Relaxed structures from a DFT study of an O vacancy near the interface of amorphous HfO2 on amorphous InGaZnO4

They can include metastable forms and reference structures, such as a clean host or a free molecule. Learned potentials proposed many of the starting structures, and made any amorphous part.

A reaction's end (Ga20H2Hf40In20O159Zn20, charge +2), relaxed in r2SCAN:
261
Lattice="11 0 0 0 11 0 0 0 26.3517" pbc="T T T"
O 7.864 1.048 0.06
O 6.049 8.421 0.101
In 1.719 9.329 0.232
O 4.392 5.727 0.442
O 5.172 0.099 0.468
Ga 0.873 4.374 0.701
O 3.432 8.285 0.68
In 9.509 2.193 0.87
O 10.374 5.62 0.882
Zn 5.207 2.035 0.974
O 0.209 7.983 1.123
O 7.625 9.793 1.54
Zn 6.976 7.541 1.589
O 7.194 5.471 1.65
In 4.817 9.594 1.831
In 9.689 9.583 1.847
O 0.725 10.325 1.843
In 1.871 1.067 1.893
O 0.777 2.891 1.992
O 1.843 5.414 1.964
Zn 7.243 0.613 2.051
O 3.647 2.171 2.187
Ga 8.998 5.538 2.222
In 3.634 6.63 2.203
O 6.595 2.448 2.339
O 8.783 7.483 2.307
Ga 0.649 6.797 2.483
O 9.209 3.692 2.641
O 9.218 0.925 2.666
Zn 6.142 4.253 2.741
Zn 2.882 3.796 2.831
O 5.358 7.776 2.784
O 3.177 10.476 2.846
O 1.97 7.856 3.168
O 4.49 4.862 3.402
O 5.832 10.892 3.405
O 10.449 5.954 3.643
Ga 1.569 9.655 3.561
Zn 4.215 0.979 3.709
Zn 8.079 2.489 3.797
In 0.073 3.859 3.787
O 10.317 9.335 3.923
O 1.189 0.668 4.096
O 7.634 6.012 4.526
In 9.101 7.635 4.487
In 10.158 0.424 4.59
O 1.969 4.035 4.566
In 5.798 7.201 4.747
Ga 6.816 10.403 4.849
O 3.698 6.785 4.908
O 7.278 8.677 5.016
O 6.782 3.238 5.083
O 8.153 0.679 5.262
O 10.21 2.7 5.254
O 3.727 1.772 5.401
In 3.702 4.733 5.448
O 2.017 9.472 5.426
Ga 7.253 4.814 5.868
Ga 2.947 8.007 5.997
In 1.989 0.669 6.075
Zn 5.429 2.161 6.083
O 5.94 0.105 6.347
O 5.61 5.565 6.334
O 9.92 7.529 6.43
O 10.919 10.771 6.501
O 4.674 8.484 6.681
Zn 0.37 8.832 6.718
Ga 10.626 3.068 6.997
Ga 7.716 0.993 7.093
O 8.377 4.909 7.333
O 1.799 7.404 7.292
Ga 4.8 10.154 7.441
O 3.31 4.331 7.482
Ga 9.757 6.138 7.547
O 0.98 1.922 7.647
O 0.054 4.73 7.749
Zn 5.334 6.945 7.689
O 3.076 10.758 7.715
O 9.178 2.156 7.782
O 6.461 2.271 7.756
Zn 1.896 5.6 7.921
O 8.38 10.621 8.152
In 10.354 0.384 8.443
O 6.976 7.259 8.653
O 0.521 9.52 8.834
In 7.889 3.526 8.924
Ga 4.405 4.353 9.022
O 5.649 10.382 9.041
Zn 2.053 2.257 9.157
O 4.196 6.258 9.193
In 7.464 9.153 9.245
Ga 2.305 9.974 9.226
O 10.218 6.734 9.28
Zn 5.559 1.36 9.414
O 3.967 2.616 9.523
O 6.143 4.56 9.873
O 3.531 8.813 9.949
O 1.807 5.452 10.047
Ga 10.853 5.207 10.117
Ga 10.78 8.345 10.074
O 2.119 0.403 10.338
O 7.162 2.107 10.342
O 9.415 4.021 10.328
O 10.02 0.873 10.433
In 6.021 6.643 10.447
Ga 2.904 7.075 10.504
O 9.135 8.947 10.631
O 1.394 2.74 10.952
H 8.344 5.816 10.968
O 6.329 8.677 11.008
Ga 4.82 9.803 11.026
O 1.269 7.957 11.119
O 5.092 0.635 11.28
In 8.222 0.662 11.368
H 8.108 6.338 11.464
Zn 0.59 0.621 11.559
In 3.401 1.765 11.557
Zn 6.629 3.279 11.788
Ga 1.788 4.297 11.838
O 4.335 6.692 11.783
O 3.608 3.909 12.025
O 0.07 5.116 11.979
In 9.811 3.288 12.37
O 0.006 9.876 12.577
In 8.883 8.692 12.725
O 4.262 9.402 12.76
O 7.961 2.196 12.889
Ga 4.468 5.247 12.885
Ga 1.038 8.33 13.008
O 7.827 10.508 13.014
O 6.217 4.593 13.089
O 10.84 1.644 13.156
O 7.333 7.427 13.239
O 2.654 0.99 13.329
O 2.022 6.696 13.446
Zn 5.682 8.336 13.4
O 10.411 7.437 13.458
O 1.369 3.931 13.698
Zn 7.839 5.763 13.907
O 9.419 4.582 14.007
Zn 10.424 10.881 14.048
Hf 0.276 5.692 14.184
Zn 3.37 10.316 14.157
Hf 1.491 2.114 14.515
Hf 7.413 0.981 14.641
O 4.258 5.501 14.7
O 1.882 8.895 14.682
O 5.654 2.267 15.052
Hf 3.041 7.176 15.237
O 4.845 8.182 15.211
O 8.998 10.903 15.34
Hf 5.648 4.229 15.441
O 0.71 0.332 15.536
O 8.424 2.357 15.746
O 7.332 5.207 15.715
O 6.112 10.842 15.728
O 1.685 5.717 15.833
O 2.919 2.614 15.879
O 0.089 2.79 15.921
O 10.216 5.994 15.938
O 3.394 10.708 16.056
Hf 9.233 4.235 16.246
Hf 4.548 1.254 16.549
Hf 10.002 1.165 16.604
Hf 1.343 9.736 16.735
O 7.588 8.144 16.811
Hf 5.863 9.033 16.767
O 2.48 7.905 17.096
O 10.854 8.261 17.123
O 5.355 4.242 17.345
Hf 1.797 3.345 17.527
Hf 0.634 6.416 17.475
O 10.916 4.329 17.662
O 10.497 10.601 17.816
O 5.146 7.388 17.866
O 5.87 1.46 18.042
O 8.322 4.598 17.972
Hf 9.067 8.773 18.114
Hf 6.758 6.072 18.179
O 9.35 1.998 18.309
O 3.481 2.254 18.286
O 2.269 10.279 18.351
O 5.126 9.907 18.519
O 2.137 5.147 18.561
O 7.99 10.419 18.557
O 1.034 1.97 18.668
Hf 3.574 8.499 19.018
O 8.123 7.199 19.147
Hf 5.223 3.188 19.185
Hf 9.855 3.796 19.339
O 10.597 6.11 19.319
O 1.67 7.763 19.642
Hf 9.681 0.428 19.658
Hf 2.574 0.833 19.708
O 5.863 5.254 19.702
Hf 6.329 0.239 19.762
O 9.989 8.911 19.967
O 6.859 2.487 20.169
O 4.575 1.27 20.38
Hf 1.403 5.772 20.395
O 8.639 4.796 20.544
O 0.524 0.155 20.612
O 4.277 7.566 20.636
O 3.019 9.908 20.601
O 0.454 4.034 20.729
O 9.705 2.211 20.772
O 4.16 3.827 20.8
O 8.124 0.169 20.927
Hf 9.268 6.715 20.905
Hf 0.799 9.112 21.032
O 2.278 1.99 21.392
O 5.99 9.922 21.437
Hf 4.673 5.712 21.614
Hf 7.537 3.543 21.738
O 0.177 7.029 21.739
O 7.893 7.831 21.836
Hf 0.393 2.238 21.89
O 2.557 5.939 22.004
Hf 4.128 2.333 22.338
O 6.521 5.203 22.287
Hf 4.188 9.224 22.262
Hf 7.906 9.777 22.397
O 2.086 8.691 22.591
O 10.072 9.55 22.565
O 4.03 0.218 22.837
O 6.161 2.42 22.871
O 8.978 5.672 22.858
O 5.087 7.39 23.084
O 4.156 4.29 23.221
O 8.704 2.916 23.264
O 0.612 0.818 23.456
O 0.41 3.406 23.522
Hf 1.536 6.975 23.47
Hf 7.258 6.729 23.55
O 8.512 0.123 24.009
O 7.266 8.759 24.113
O 3.258 2.114 24.297
Hf 9.697 4.43 24.345
Hf 10.395 10.427 24.371
O 3.95 9.262 24.508
O 6.113 0.304 24.564
Hf 7.299 1.994 24.58
O 0.1 6.028 24.607
O 2.954 6.345 24.712
Hf 4.115 0.237 24.869
O 5.893 5.849 24.874
O 0.61 8.634 24.881
Hf 1.202 2.071 25.01
Hf 4.011 4.361 25.19
O 8.487 6.335 25.262
Hf 4.585 7.426 25.321
O 8.26 3.587 25.635
O 5.578 3.069 25.715
Hf 7.265 10.027 25.786
O 10.778 0.825 25.921
O 10.754 3.361 25.923
Hf 10.151 7.282 25.868
O 9.297 9.259 25.908
O 2.271 3.694 26.019
O 2.368 0.39 26.112
Zn 6.902 4.865 26.198

A reaction's end (Ga20H2Hf40In20O159Zn20, charge +2), relaxed in r2SCAN:
261
Lattice="11 0 0 0 11 0 0 0 26.3517" pbc="T T T"
O 7.879 1.098 0.058
O 6.059 8.402 0.119
In 1.755 9.353 0.266
O 5.261 0.059 0.397
Ga 0.852 4.414 0.732
O 4.293 5.479 0.669
O 3.452 8.254 0.721
Zn 5.425 1.974 0.933
In 9.558 2.21 0.891
O 10.371 5.642 0.856
O 0.227 8.01 1.147
Zn 6.981 7.483 1.581
O 7.618 9.825 1.55
O 7.21 5.436 1.702
In 1.923 1.149 1.827
Zn 3.522 4.067 1.799
In 4.935 9.605 1.824
O 0.737 2.876 1.949
In 9.709 9.595 1.873
O 0.78 10.367 1.869
O 3.742 2.211 2.026
Zn 7.353 0.63 2.143
O 1.804 5.426 2.077
Ga 9.031 5.55 2.223
O 8.778 7.489 2.289
O 6.69 2.436 2.369
In 3.617 6.721 2.412
Ga 0.651 6.876 2.543
O 9.314 0.877 2.638
O 9.282 3.71 2.619
O 3.28 10.612 2.668
O 5.412 7.793 2.813
Zn 6.314 4.219 2.962
O 1.96 7.955 3.234
O 4.53 4.736 3.402
O 5.843 10.931 3.402
Ga 1.788 9.805 3.52
Zn 4.292 1.139 3.617
O 10.439 5.997 3.642
In 0.222 3.9 3.732
Zn 8.297 2.5 3.89
O 10.257 9.307 3.948
O 1.28 0.716 4.087
In 9.08 7.611 4.513
In 10.238 0.364 4.568
O 7.648 5.961 4.582
O 3.736 6.744 4.763
In 5.82 7.163 4.801
Ga 6.824 10.38 4.818
O 7.264 8.659 5.023
O 10.188 2.602 5.068
O 6.86 3.233 5.053
O 1.635 4.407 5.097
O 8.19 0.624 5.231
O 2.571 9.715 5.244
O 3.774 2.042 5.31
In 3.704 4.528 5.326
Ga 3.022 8.048 5.819
Ga 7.228 4.784 5.947
In 2.121 0.68 6.059
Zn 5.508 2.139 6.058
O 5.919 0.081 6.299
O 5.568 5.517 6.303
O 9.726 7.515 6.53
O 0.066 10.679 6.453
Zn 1.44 5.551 6.733
O 4.708 8.352 6.74
Zn 0.234 8.763 6.735
Ga 10.628 3.008 6.807
O 1.649 7.456 6.846
Ga 7.736 0.912 7.053
O 3.071 4.65 7.364
O 10.826 4.717 7.373
Ga 4.846 10.06 7.425
O 8.164 4.894 7.533
O 0.992 1.917 7.555
Ga 9.6 6.093 7.637
O 9.224 2.089 7.687
O 6.503 2.205 7.743
O 3.167 10.79 7.737
Zn 5.452 6.799 7.776
O 8.486 10.544 8.03
In 10.431 0.343 8.389
O 7.09 7.239 8.763
O 0.612 9.477 8.8
In 7.976 3.318 8.945
O 5.714 10.417 8.996
Ga 3.573 4.64 9.104
Zn 1.899 2.257 9.186
In 7.525 9.176 9.187
Ga 2.375 9.993 9.226
O 10.341 6.681 9.274
Zn 5.452 1.455 9.358
O 4.535 6.231 9.384
O 3.836 2.813 9.491
O 3.608 8.844 9.979
Ga 10.889 8.325 10.051
O 2.053 0.436 10.284
O 7.138 1.982 10.346
O 2.301 5.44 10.282
O 10.042 0.861 10.374
O 9.256 3.939 10.536
O 6.74 4.688 10.518
Ga 3.075 7.125 10.647
O 9.232 8.972 10.574
Ga 9.85 5.683 10.741
In 6.243 6.755 10.684
H 7.675 4.72 10.809
O 1.314 2.761 10.988
O 6.463 8.867 11.027
Ga 4.894 9.896 11.022
O 1.344 7.948 11.146
O 4.975 0.742 11.183
In 8.283 0.578 11.377
H 8.617 6.452 11.354
Zn 0.566 0.504 11.577
In 3.292 1.83 11.552
Ga 1.73 4.386 11.753
Zn 6.605 3.089 11.921
O 0.049 5.207 12.01
O 4.473 6.754 11.987
O 3.51 3.85 12.223
In 9.914 3.188 12.454
In 8.766 8.531 12.6
O 0.044 9.845 12.585
O 4.322 9.489 12.747
O 7.969 2.075 12.929
Ga 4.465 5.18 12.94
O 7.164 7.224 13.009
Ga 1.012 8.299 13.025
O 7.958 10.428 13.056
O 10.809 1.505 13.193
O 2.611 0.952 13.314
O 6.142 4.4 13.264
Zn 5.524 8.184 13.393
O 1.987 6.659 13.485
O 10.353 7.432 13.466
O 1.185 3.866 13.655
Zn 7.758 5.631 13.838
O 9.381 4.538 14.005
Zn 3.339 10.3 14.147
Zn 10.337 10.743 14.071
Hf 0.235 5.669 14.197
Hf 1.466 2.071 14.512
Hf 7.423 0.927 14.689
O 1.874 8.859 14.701
O 4.231 5.47 14.765
O 5.654 2.215 15.13
O 4.813 8.137 15.224
Hf 3.007 7.123 15.275
O 8.978 10.854 15.432
O 0.686 0.297 15.545
Hf 5.628 4.19 15.472
O 7.316 5.189 15.714
O 8.426 2.329 15.762
O 6.095 10.796 15.756
O 2.904 2.583 15.873
O 0.094 2.771 15.948
O 1.651 5.657 15.859
O 10.179 5.977 15.949
O 3.374 10.665 16.058
Hf 9.194 4.224 16.261
Hf 10.01 1.15 16.628
Hf 4.529 1.208 16.577
Hf 1.336 9.718 16.741
Hf 5.83 9.004 16.775
O 7.552 8.107 16.857
O 2.445 7.872 17.123
O 10.827 8.25 17.137
O 5.375 4.284 17.402
Hf 1.777 3.342 17.513
Hf 0.597 6.397 17.483
O 10.889 4.321 17.677
O 5.105 7.385 17.904
O 10.496 10.592 17.857
O 8.302 4.604 17.995
O 5.867 1.461 18.061
Hf 9.052 8.769 18.139
Hf 6.742 6.081 18.2
O 9.342 1.998 18.324
O 3.475 2.256 18.286
O 2.27 10.273 18.36
O 5.111 9.918 18.521
O 2.112 5.143 18.573
O 7.983 10.416 18.587
O 1.03 1.964 18.668
Hf 3.556 8.507 19.033
Hf 5.219 3.196 19.187
O 8.113 7.204 19.184
O 10.594 6.119 19.342
Hf 9.84 3.804 19.355
Hf 9.676 0.436 19.674
Hf 2.561 0.841 19.71
O 1.673 7.774 19.687
Hf 6.328 0.248 19.768
O 5.873 5.285 19.757
O 9.98 8.893 20
O 6.86 2.515 20.178
O 4.572 1.287 20.392
Hf 1.397 5.776 20.407
O 0.519 0.16 20.629
O 8.644 4.821 20.571
O 3.011 9.927 20.622
O 0.444 4.041 20.745
O 4.284 7.607 20.669
O 9.708 2.216 20.776
O 4.145 3.851 20.789
O 8.117 0.183 20.948
Hf 9.263 6.746 20.935
Hf 0.793 9.119 21.062
O 2.273 2.004 21.395
O 5.984 9.941 21.457
Hf 4.682 5.736 21.607
Hf 7.524 3.582 21.745
O 0.18 7.033 21.773
Hf 0.388 2.252 21.897
O 7.883 7.85 21.885
O 2.562 5.958 22.019
Hf 4.131 2.357 22.316
O 6.509 5.234 22.342
Hf 4.189 9.246 22.262
Hf 7.904 9.802 22.428
O 2.091 8.7 22.621
O 10.08 9.559 22.594
O 4.008 0.252 22.846
O 6.162 2.451 22.87
O 8.959 5.705 22.889
O 5.076 7.413 23.125
O 8.732 2.936 23.236
O 4.161 4.324 23.193
O 0.625 0.842 23.47
O 0.438 3.435 23.524
Hf 1.55 6.979 23.488
Hf 7.239 6.758 23.599
O 8.543 0.147 24.025
O 7.249 8.795 24.141
O 3.294 2.197 24.317
Hf 9.709 4.457 24.338
Hf 10.419 10.44 24.396
O 6.144 0.335 24.515
O 3.972 9.3 24.524
Hf 7.344 2.013 24.556
O 0.093 6.064 24.611
O 2.966 6.343 24.781
Hf 4.145 0.291 24.86
O 0.633 8.658 24.916
Hf 1.207 2.102 25.011
O 5.82 5.867 24.982
Hf 4.041 4.343 25.146
O 8.462 6.398 25.292
Hf 4.557 7.497 25.322
O 8.27 3.634 25.599
O 5.62 3.075 25.685
Hf 7.262 10.072 25.807
O 10.807 0.854 25.932
O 10.774 3.395 25.909
Hf 10.15 7.313 25.89
O 9.31 9.297 25.934
O 2.392 0.411 26.075
O 2.305 3.708 26.108
Zn 6.893 4.842 26.253

A reaction's end (Ga20H2Hf40In20O159Zn20, charge +2), relaxed in r2SCAN:
261
Lattice="11 0 0 0 11 0 0 0 26.3517" pbc="T T T"
O 7.87 1.104 0.061
O 6.045 8.411 0.125
In 1.731 9.366 0.277
O 5.238 0.064 0.408
Ga 0.829 4.424 0.747
O 4.278 5.516 0.65
O 3.432 8.27 0.732
Zn 5.392 1.983 0.926
In 9.536 2.223 0.903
O 10.345 5.653 0.868
O 0.204 8.023 1.156
Zn 6.95 7.492 1.595
O 7.607 9.844 1.553
O 7.185 5.447 1.704
In 1.896 1.167 1.843
Zn 3.494 4.078 1.757
In 4.899 9.624 1.843
In 9.685 9.602 1.883
O 0.747 10.387 1.877
O 3.716 2.221 2.029
O 0.704 2.894 1.973
Zn 7.321 0.64 2.147
O 1.787 5.447 2.071
Ga 9.001 5.566 2.235
O 6.659 2.449 2.349
O 8.751 7.508 2.295
In 3.595 6.731 2.416
O 9.246 3.725 2.646
Ga 0.626 6.881 2.55
O 9.271 0.924 2.685
O 3.242 10.628 2.7
O 5.384 7.814 2.827
Zn 6.279 4.228 2.962
O 1.927 7.968 3.247
O 4.484 4.744 3.369
O 5.824 10.947 3.419
Ga 1.73 9.819 3.531
Zn 4.276 1.161 3.624
O 10.405 6.014 3.65
In 0.161 3.899 3.764
Zn 8.242 2.5 3.89
O 10.226 9.336 3.961
O 1.226 0.741 4.11
In 9.047 7.635 4.515
In 10.191 0.391 4.613
O 7.604 5.998 4.564
O 3.706 6.74 4.755
In 5.788 7.198 4.824
Ga 6.791 10.416 4.861
O 6.793 3.26 5.011
O 7.242 8.692 5.048
O 1.569 4.465 5.112
O 10.169 2.666 5.176
O 8.152 0.663 5.282
O 3.737 2.071 5.308
In 3.664 4.51 5.284
O 2.485 9.712 5.262
Ga 2.971 8.043 5.795
Ga 7.196 4.798 5.914
In 2.079 0.691 6.072
Zn 5.468 2.158 6.089
O 5.844 0.105 6.311
O 5.536 5.515 6.298
O 9.749 7.49 6.517
O 0.022 10.675 6.484
Zn 1.424 5.548 6.748
O 4.657 8.352 6.72
Zn 0.23 8.764 6.768
Ga 10.603 3.022 6.933
O 1.642 7.444 6.881
Ga 7.726 0.976 7.115
O 3.052 4.592 7.312
O 8.264 4.852 7.404
Ga 4.794 10.059 7.424
O 0.98 1.896 7.603
O 6.487 2.261 7.744
O 10.92 4.688 7.725
Ga 9.572 6.122 7.666
O 3.106 10.767 7.742
O 9.2 2.09 7.763
Zn 5.326 6.782 7.768
O 8.418 10.54 8.06
In 10.373 0.313 8.416
O 7.02 7.196 8.664
O 0.546 9.422 8.838
In 7.981 3.486 9.031
Ga 3.52 4.516 9.046
O 5.677 10.375 8.993
Zn 1.94 2.093 9.223
In 7.475 9.118 9.182
Ga 2.317 9.924 9.214
O 10.338 6.627 9.306
Zn 5.514 1.443 9.36
O 4.373 6.151 9.373
O 3.838 2.733 9.469
O 3.574 8.774 9.909
Ga 0.035 5.052 10.006
O 2.042 5.286 10.119
Ga 10.833 8.246 10.103
O 9.725 3.751 10.236
O 2.099 0.348 10.329
O 7.18 2.006 10.308
O 10.054 0.729 10.414
O 6.852 4.671 10.434
In 6.234 6.61 10.595
Ga 3.041 7.062 10.587
O 9.161 8.837 10.586
O 1.416 2.681 11.043
O 6.38 8.719 10.976
Ga 4.862 9.823 10.955
O 1.348 7.871 11.131
O 5.042 0.663 11.165
H 8.6 5.763 11.272
In 8.247 0.618 11.36
Zn 0.594 0.513 11.592
In 3.394 1.766 11.572
H 9.119 6.117 11.676
Zn 6.779 3.319 11.828
Ga 1.832 4.261 11.927
O 0.155 5.11 11.924
O 4.44 6.705 11.918
O 3.634 3.862 12.132
In 9.919 3.244 12.332
In 8.802 8.575 12.646
O 0.035 9.813 12.577
O 4.278 9.436 12.693
O 8.001 2.148 12.884
Ga 4.523 5.197 12.951
O 7.232 7.26 13.04
Ga 1.036 8.274 13.017
O 7.901 10.456 13.02
O 10.832 1.559 13.174
O 2.667 0.952 13.34
O 6.204 4.471 13.293
Zn 5.569 8.198 13.316
O 10.381 7.392 13.431
O 2.021 6.644 13.475
O 1.311 3.867 13.741
Zn 7.829 5.669 13.857
O 9.441 4.528 13.98
Zn 10.354 10.788 14.036
Zn 3.379 10.265 14.138
Hf 0.262 5.654 14.184
Hf 1.473 2.03 14.532
Hf 7.414 0.964 14.645
O 1.883 8.846 14.691
O 4.239 5.451 14.771
O 5.65 2.23 15.115
O 4.838 8.141 15.175
Hf 3.033 7.123 15.266
O 8.971 10.878 15.373
O 0.677 0.275 15.533
Hf 5.676 4.202 15.465
O 7.361 5.209 15.728
O 6.108 10.815 15.732
O 8.411 2.344 15.752
O 2.9 2.547 15.898
O 1.666 5.673 15.856
O 10.202 5.975 15.931
O 0.094 2.749 15.959
O 3.394 10.648 16.047
Hf 9.219 4.221 16.258
Hf 9.989 1.141 16.614
Hf 4.538 1.206 16.569
Hf 5.839 9.009 16.741
Hf 1.347 9.711 16.737
O 7.571 8.139 16.833
O 2.468 7.881 17.117
O 10.839 8.25 17.134
O 5.404 4.287 17.396
Hf 1.785 3.335 17.523
Hf 0.611 6.398 17.477
O 10.904 4.325 17.672
O 10.497 10.594 17.844
O 5.125 7.386 17.876
O 8.326 4.601 17.996
O 5.872 1.464 18.056
Hf 9.059 8.774 18.133
Hf 6.751 6.075 18.19
O 9.351 2.001 18.316
O 3.484 2.261 18.297
O 2.276 10.286 18.352
O 5.124 9.919 18.501
O 2.122 5.146 18.573
O 7.997 10.428 18.58
O 1.037 1.978 18.697
Hf 3.571 8.513 19.023
Hf 5.228 3.2 19.184
O 8.12 7.208 19.17
O 10.6 6.12 19.338
Hf 9.849 3.807 19.352
Hf 9.683 0.44 19.67
Hf 2.569 0.845 19.715
O 5.88 5.286 19.75
O 1.68 7.78 19.677
Hf 6.334 0.249 19.762
O 9.984 8.897 19.997
O 6.865 2.518 20.177
O 4.579 1.287 20.395
Hf 1.402 5.783 20.403
O 0.525 0.158 20.629
O 8.651 4.823 20.57
O 3.021 9.926 20.614
O 4.292 7.605 20.656
O 9.715 2.219 20.774
O 4.153 3.852 20.789
O 0.449 4.05 20.752
O 8.121 0.185 20.942
Hf 9.263 6.751 20.929
Hf 0.8 9.12 21.053
O 2.276 2.005 21.402
O 5.983 9.945 21.452
Hf 4.681 5.74 21.603
Hf 7.525 3.588 21.744
O 0.179 7.042 21.768
Hf 0.391 2.261 21.901
O 7.882 7.854 21.88
O 2.562 5.969 22.018
Hf 4.133 2.358 22.319
O 6.507 5.239 22.339
Hf 4.191 9.248 22.262
Hf 7.905 9.807 22.424
O 2.089 8.708 22.619
O 10.071 9.567 22.599
O 4.005 0.253 22.85
O 6.163 2.456 22.87
O 8.956 5.712 22.888
O 5.071 7.416 23.121
O 8.729 2.944 23.238
O 4.155 4.326 23.19
O 0.616 0.852 23.478
O 0.433 3.443 23.531
Hf 1.541 6.989 23.486
Hf 7.231 6.766 23.596
O 8.529 0.158 24.024
O 7.239 8.805 24.138
O 3.283 2.203 24.322
Hf 9.701 4.467 24.34
Hf 10.406 10.45 24.399
O 6.127 0.349 24.531
O 3.965 9.299 24.529
Hf 7.339 2.018 24.559
O 0.086 6.075 24.617
O 2.956 6.346 24.772
Hf 4.129 0.289 24.865
O 0.622 8.669 24.921
Hf 1.196 2.109 25.02
O 5.813 5.873 24.977
Hf 4.029 4.352 25.139
O 8.453 6.405 25.289
Hf 4.545 7.496 25.337
O 8.262 3.639 25.603
O 5.608 3.092 25.687
Hf 7.247 10.077 25.811
O 10.79 0.867 25.94
O 10.765 3.406 25.918
Hf 10.136 7.322 25.893
O 9.294 9.305 25.934
O 2.376 0.418 26.086
O 2.299 3.714 26.133
Zn 6.881 4.847 26.253
